Relaxed crystal structures

GaRuNbO6 (P312), relaxed in r2SCAN:
{"group": "P312", "cell": {"a": 5.027, "c": 4.356}, "sites": [["Ga", "1a", 0, 0, 0], ["Ru", "1d", "1/3", "2/3", 0.5], ["Nb", "1e", "2/3", "1/3", 0], ["O", "6l", 0.0014, 0.3357, 0.7559]]}

GaRuNbO6 (P42nm), relaxed in r2SCAN:
{"group": "P4_2nm", "cell": {"a": 4.627, "c": 9.053}, "sites": [["Ga", "2a", 0, 0, 0], ["Ru", "2a", 0, 0, 0.3349], ["Nb", "2a", 0, 0, 0.6594], ["O", "4c", 0.2951, 0.2951, 0.0051], ["O", "4c", 0.3, 0.3, 0.3332], ["O", "4c", 0.3053, 0.3053, 0.6677]]}

GaRuNbO6 (P21/c), relaxed in r2SCAN:
{"group": "P2_1/c", "cell": {"a": 6.148, "b": 13.79, "c": 5.543, "beta": 123.96}, "sites": [["Ru", "4e", 0.2441, 0.0021, -0.0055], ["Ga", "4e", 0.2416, 0.3354, -0.0045], ["Nb", "4e", 0.267, 0.6669, 0.0048], ["O", "4e", 0.0961, 0.065, 0.192], ["O", "4e", 0.0949, 0.3991, 0.1955], ["O", "4e", 0.1006, 0.7305, 0.1939], ["O", "4e", 0.4019, 0.233, 0.2945], ["O", "4e", 0.4009, 0.5648, 0.3064], ["O", "4e", 0.4014, 0.9006, 0.3048]]}

GaRuNbO6 (P21/c), no spin, relaxed in r2SCAN:
{"group": "P2_1/c", "cell": {"a": 6.123, "b": 13.799, "c": 5.543, "beta": 123.89}, "sites": [["Ru", "4e", 0.2431, 0.0029, -0.0089], ["Ga", "4e", 0.2415, 0.3323, -0.0105], ["Nb", "4e", 0.2621, 0.6649, -0.005], ["O", "4e", 0.0931, 0.0637, 0.184], ["O", "4e", 0.0949, 0.3983, 0.1863], ["O", "4e", 0.1027, 0.7306, 0.2011], ["O", "4e", 0.4009, 0.2313, 0.2876], ["O", "4e", 0.4016, 0.5629, 0.3067], ["O", "4e", 0.4033, 0.9014, 0.3063]]}

GaRuNbO6 (P-1), relaxed in r2SCAN:
{"group": "P-1", "cell": {"a": 4.572, "b": 5.536, "c": 30.148, "alpha": 87.19, "beta": 89.44, "gamma": 90.1}, "sites": [["Ru", "2i", -0.0032, 0.1509, 0.0419], ["Ru", "2i", 0.498, 0.6498, 0.0421], ["Ru", "2i", -0.0094, 0.4474, 0.1264], ["Ru", "2i", 0.4922, 0.9551, 0.1253], ["Nb", "2i", -0.0223, 0.7569, 0.2111], ["Ga", "2i", 0.4888, 0.2476, 0.2098], ["Nb", "2i", -0.007, 0.3723, 0.2933], ["Ga", "2i", 0.486, 0.8955, 0.2928], ["Nb", "2i", -0.0077, 0.7179, 0.3759], ["Ga", "2i", 0.4951, 0.1973, 0.3761], ["Nb", "2i", -0.0003, 0.328, 0.4586], ["Ga", "2i", 0.4979, 0.8473, 0.4586], ["O", "2i", 0.8015, 0.865, 0.0166], ["O", "2i", 0.6969, 0.3655, 0.0166], ["O", "2i", 0.1948, 0.4364, 0.0678], ["O", "2i", 0.7886, 0.1706, 0.1002], ["O", "2i", 0.2957, 0.9369, 0.0677], ["O", "2i", 0.6979, 0.6696, 0.1004], ["O", "2i", 0.2018, 0.7242, 0.153], ["O", "2i", 0.7718, 0.47, 0.184], ["O", "2i", 0.2819, 0.2253, 0.1525], ["O", "2i", 0.7089, 0.9735, 0.183], ["O", "2i", 0.222, 0.4599, 0.2389], ["O", "2i", 0.758, 0.68, 0.2653], ["O", "2i", 0.2575, 0.9585, 0.2381], ["O", "2i", 0.718, 0.1793, 0.265], ["O", "2i", 0.22, 0.6635, 0.3213], ["O", "2i", 0.7648, 0.4267, 0.3477], ["O", "2i", 0.2626, 0.1609, 0.3219], ["O", "2i", 0.7208, 0.9281, 0.3473], ["O", "2i", 0.2251, 0.4121, 0.4041], ["O", "2i", 0.7673, 0.6328, 0.4304], ["O", "2i", 0.2662, 0.9128, 0.4045], ["O", "2i", 0.7261, 0.132, 0.4302], ["O", "2i", 0.2283, 0.6178, 0.4869], ["O", "2i", 0.2707, 0.1168, 0.4872]]}

GaRuNbO6 (Pnc2), relaxed in r2SCAN:
{"group": "Pnc2", "cell": {"a": 5.054, "b": 4.544, "c": 16.696}, "sites": [["Ga", "2b", 0.5, 0, 0.945], ["Ru", "2b", 0.5, 0, 0.2818], ["Nb", "2b", 0.5, 0, 0.6112], ["Ru", "2a", 0, 0, 0.047], ["Nb", "2a", 0, 0, 0.3796], ["Ga", "2a", 0, 0, 0.7169], ["O", "4c", 0.6631, 0.2274, 0.0375], ["O", "4c", 0.6692, 0.234, 0.3714], ["O", "4c", 0.6661, 0.2326, 0.7049], ["O", "4c", 0.8321, 0.7699, 0.9593], ["O", "4c", 0.837, 0.7632, 0.2921], ["O", "4c", 0.8319, 0.7701, 0.6249]]}

GaRuNbO6 (P-1), relaxed in r2SCAN:
{"group": "P-1", "cell": {"a": 4.56, "b": 5.541, "c": 7.759, "alpha": 77.46, "beta": 89.8, "gamma": 90.4}, "sites": [["Ru", "1a", 0, 0, 0], ["Ru", "1e", 0.5, 0.5, 0], ["Nb", "2i", 0.9851, 0.2288, 0.3387], ["Ga", "2i", 0.5017, 0.718, 0.3323], ["O", "2i", 0.2179, 0.2434, 0.1108], ["O", "2i", 0.78, 0.9692, 0.2293], ["O", "2i", 0.2845, 0.7455, 0.1071], ["O", "2i", 0.7225, 0.4744, 0.2237], ["O", "2i", 0.2342, 0.9032, 0.4474], ["O", "2i", 0.2702, 0.4011, 0.4452]]}

GaRuNbO6 (P21), relaxed in r2SCAN:
{"group": "P2_1", "cell": {"a": 5.499, "b": 4.613, "c": 30.611, "beta": 93.94}, "sites": [["Ru", "2a", 0.9294, 0, 0.0409], ["Ru", "2a", 0.2777, 0.0017, 0.125], ["Nb", "2a", 0.6112, 0.9993, 0.2045], ["Ga", "2a", 0.9351, -0.0152, 0.2906], ["Nb", "2a", 0.2574, 0.9998, 0.3732], ["Ga", "2a", 0.5888, -0.01, 0.4572], ["Nb", "2a", 0.905, 0.9978, 0.5414], ["Ga", "2a", 0.2411, -0.0054, 0.6244], ["Nb", "2a", 0.5532, 0.9937, 0.7099], ["Ga", "2a", 0.9011, -0.0025, 0.7903], ["Ru", "2a", 0.2093, 0.0048, 0.8775], ["Ru", "2a", 0.5711, 0.0013, 0.9583], ["O", "2a", 0.8765, 0.1925, 0.9829], ["O", "2a", 0.6233, 0.8067, 0.0165], ["O", "2a", 0.2346, 0.1944, 0.0665], ["O", "2a", 0.9827, 0.8067, 0.099], ["O", "2a", 0.5881, 0.2045, 0.1483], ["O", "2a", 0.3116, 0.7899, 0.1839], ["O", "2a", 0.8994, 0.1874, 0.2317], ["O", "2a", 0.6423, 0.7935, 0.2635], ["O", "2a", 0.2291, 0.1876, 0.3162], ["O", "2a", 0.9674, 0.7876, 0.3505], ["O", "2a", 0.5538, 0.1897, 0.3983], ["O", "2a", 0.2954, 0.7911, 0.4314], ["O", "2a", 0.8807, 0.1874, 0.4842], ["O", "2a", 0.62, 0.7857, 0.5181], ["O", "2a", 0.2055, 0.1894, 0.5659], ["O", "2a", 0.9466, 0.7917, 0.5993], ["O", "2a", 0.5331, 0.1876, 0.6523], ["O", "2a", 0.2715, 0.7869, 0.6855], ["O", "2a", 0.8585, 0.1896, 0.733], ["O", "2a", 0.5998, 0.7941, 0.7678], ["O", "2a", 0.1827, 0.1906, 0.8191], ["O", "2a", 0.9202, 0.8014, 0.8514], ["O", "2a", 0.5199, 0.2002, 0.9002], ["O", "2a", 0.262, 0.8064, 0.9346]]}

GaRuNbO6 (P-1), relaxed in r2SCAN:
{"group": "P-1", "cell": {"a": 4.638, "b": 5.519, "c": 7.603, "alpha": 94.68, "beta": 90.69, "gamma": 88.57}, "sites": [["Ru", "1a", 0, 0, 0], ["Ru", "1e", 0.5, 0.5, 0], ["Nb", "2i", 0.9897, 0.3152, 0.333], ["Ga", "2i", 0.4944, 0.8311, 0.3367], ["O", "2i", 0.2009, 0.3054, 0.0995], ["O", "2i", 0.7924, 0.0336, 0.2351], ["O", "2i", 0.2979, 0.7993, 0.1003], ["O", "2i", 0.6902, 0.5407, 0.2361], ["O", "2i", 0.1908, 0.6303, 0.4363], ["O", "2i", 0.3042, 0.1296, 0.4328]]}

GaRuNbO6 (P-1), relaxed in r2SCAN:
{"group": "P-1", "cell": {"a": 4.609, "b": 5.514, "c": 30.502, "alpha": 93.81, "beta": 90.57, "gamma": 88.99}, "sites": [["Ru", "2i", 0.0016, 0.179, 0.0409], ["Ru", "2i", 0.5048, 0.6795, 0.0419], ["Ru", "2i", 0.0122, 0.5259, 0.1245], ["Ru", "2i", 0.5118, 0.037, 0.1237], ["Nb", "2i", 1.0033, 0.8276, 0.2059], ["Ga", "2i", 0.5086, 0.349, 0.2098], ["Nb", "2i", 0.022, 0.1819, 0.2888], ["Ga", "2i", 0.5113, 0.6808, 0.292], ["Nb", "2i", 0.9884, 0.4923, 0.3755], ["Ga", "2i", 0.505, 0.005, 0.3746], ["Nb", "2i", 0.0209, 0.8477, 0.4565], ["Ga", "2i", 0.5032, 0.3376, 0.4585], ["O", "2i", 0.807, 0.874, 0.0172], ["O", "2i", 0.6928, 0.375, 0.0163], ["O", "2i", 0.1996, 0.4833, 0.0663], ["O", "2i", 0.811, 0.2316, 0.0993], ["O", "2i", 0.3088, 0.9878, 0.0661], ["O", "2i", 0.7076, 0.7287, 0.1001], ["O", "2i", 0.213, 0.8338, 0.1489], ["O", "2i", 0.7955, 0.5521, 0.1831], ["O", "2i", 0.3101, 0.3268, 0.1495], ["O", "2i", 0.701, 0.0628, 0.182], ["O", "2i", 0.201, 0.1473, 0.2318], ["O", "2i", 0.8099, 0.8863, 0.2638], ["O", "2i", 0.3077, 0.6474, 0.2331], ["O", "2i", 0.7016, 0.3869, 0.2664], ["O", "2i", 0.1996, 0.4735, 0.3168], ["O", "2i", 0.8077, 0.2077, 0.3481], ["O", "2i", 0.3093, 0.9741, 0.3161], ["O", "2i", 0.7023, 0.7121, 0.3493], ["O", "2i", 0.2005, 0.7995, 0.3995], ["O", "2i", 0.8067, 0.5429, 0.4327], ["O", "2i", 0.3058, 0.3006, 0.4001], ["O", "2i", 0.7005, 0.0421, 0.4327], ["O", "2i", 0.1966, 0.1335, 0.4846], ["O", "2i", 0.3045, 0.6319, 0.4834]]}

GaRuNbO6 (P-1), relaxed in r2SCAN+U:
{"group": "P-1", "cell": {"a": 4.628, "b": 5.526, "c": 7.632, "alpha": 94.19, "beta": 90.63, "gamma": 88.69}, "sites": [["Ru", "1a", 0, 0, 0], ["Ru", "1e", 0.5, 0.5, 0], ["Nb", "2i", 0.9903, 0.3183, 0.3353], ["Ga", "2i", 0.4964, 0.8344, 0.335], ["O", "2i", 0.1991, 0.3056, 0.1017], ["O", "2i", 0.7956, 0.0379, 0.2353], ["O", "2i", 0.2997, 0.8009, 0.1021], ["O", "2i", 0.6913, 0.5429, 0.2362], ["O", "2i", 0.1918, 0.6307, 0.4362], ["O", "2i", 0.3044, 0.1302, 0.4341]]}

GaRuNbO6 (P2/c), relaxed in r2SCAN:
{"group": "P2/c", "cell": {"a": 4.553, "b": 33.434, "c": 4.992, "beta": 90.43}, "sites": [["Ga", "2e", 0, 0.0564, 0.25], ["Ga", "2e", 0, 0.224, 0.25], ["Ga", "2e", 0, 0.7221, 0.25], ["Ga", "2e", 0, 0.889, 0.25], ["Ru", "2e", 0, 0.3939, 0.25], ["Ru", "2e", 0, 0.5585, 0.25], ["Ru", "2f", 0.5, 0.4759, 0.25], ["Ru", "2f", 0.5, 0.64, 0.25], ["Nb", "2f", 0.5, 0.1372, 0.25], ["Nb", "2f", 0.5, 0.3052, 0.25], ["Nb", "2f", 0.5, 0.8024, 0.25], ["Nb", "2f", 0.5, 0.9697, 0.25], ["O", "4g", 0.229, 0.0645, 0.9212], ["O", "4g", 0.2291, 0.1029, 0.4212], ["O", "4g", 0.2289, 0.2319, 0.9216], ["O", "4g", 0.2298, 0.2705, 0.4216], ["O", "4g", 0.2369, 0.437, 0.4167], ["O", "4g", 0.2386, 0.3983, 0.9168], ["O", "4g", 0.266, 0.3153, 0.9217], ["O", "4g", 0.2707, 0.0193, 0.4211], ["O", "4g", 0.2707, 0.1481, 0.9209], ["O", "4g", 0.2706, 0.1868, 0.4211], ["O", "4g", 0.2638, 0.4808, 0.9157], ["O", "4g", 0.2686, 0.3544, 0.4136]]}
